Relaxed structures: Fm-3m Pt(100) on I-42d CdSiAs2(110)

12 cells of Pt(100) on 2 of CdSiAs2(110), with [011] along [1-10]; the film is strained by −0.1% and −1.9% in the plane and +1.6% along its normal. The learned potential PET-MAD placed the film on the substrate, for up to three pairs of terminations. DFT then relaxed up to 6 Å on each side of the interface, with the rest of the substrate held and the rest of the film rigid, and the same atoms of each slab alone.

The strained slab of Fm-3m Pt(100) alone (Pt72), relaxed in r2SCAN+rVV10:
72
Lattice="5.0663 6.6295 0 -8.675 6.6295 0 0 0 23.04" pbc="T T F"
Pt 1.038 2.238 6.598
Pt -1.131 3.895 6.598
Pt 2.727 4.448 6.598
Pt -3.299 5.553 6.598
Pt 0.558 6.105 6.598
Pt 4.416 6.657 6.598
Pt -5.467 7.211 6.598
Pt -1.61 7.763 6.598
Pt 2.247 8.315 6.598
Pt -3.778 9.421 6.598
Pt 0.079 9.973 6.598
Pt -2.09 11.631 6.598
Pt -0.89 1.962 8.547
Pt -3.059 3.619 8.547
Pt 0.798 4.171 8.547
Pt -5.227 5.277 8.547
Pt -1.37 5.829 8.547
Pt 2.487 6.381 8.547
Pt -7.396 6.934 8.547
Pt -3.538 7.487 8.547
Pt 0.319 8.039 8.547
Pt -5.707 9.144 8.547
Pt -1.85 9.697 8.547
Pt -4.019 11.354 8.547
Pt 1.038 2.238 10.524
Pt -1.131 3.895 10.524
Pt 2.727 4.448 10.524
Pt -3.299 5.553 10.524
Pt 0.558 6.105 10.524
Pt 4.416 6.657 10.524
Pt -5.468 7.21 10.524
Pt -1.61 7.763 10.524
Pt 2.247 8.315 10.524
Pt -3.779 9.42 10.524
Pt 0.078 9.973 10.524
Pt -2.09 11.63 10.524
Pt -0.891 1.962 12.511
Pt -3.059 3.619 12.511
Pt 0.798 4.171 12.511
Pt -5.228 5.276 12.511
Pt -1.371 5.829 12.511
Pt 2.487 6.381 12.511
Pt -7.397 6.934 12.511
Pt -3.539 7.486 12.511
Pt 0.318 8.039 12.511
Pt -5.708 9.143 12.511
Pt -1.851 9.696 12.511
Pt -4.019 11.353 12.511
Pt 1.038 2.237 14.501
Pt -1.131 3.895 14.501
Pt 2.727 4.447 14.501
Pt -3.299 5.552 14.501
Pt 0.558 6.104 14.501
Pt 4.416 6.657 14.501
Pt -5.468 7.209 14.501
Pt -1.61 7.762 14.501
Pt 2.247 8.314 14.501
Pt -3.779 9.419 14.501
Pt 0.078 9.972 14.501
Pt -2.09 11.629 14.501
Pt -0.891 1.962 16.442
Pt -3.059 3.619 16.442
Pt 0.798 4.171 16.442
Pt -5.228 5.276 16.442
Pt -1.37 5.829 16.442
Pt 2.487 6.381 16.442
Pt -7.397 6.934 16.442
Pt -3.539 7.486 16.442
Pt 0.318 8.039 16.442
Pt -5.708 9.144 16.442
Pt -1.85 9.696 16.442
Pt -4.019 11.353 16.442
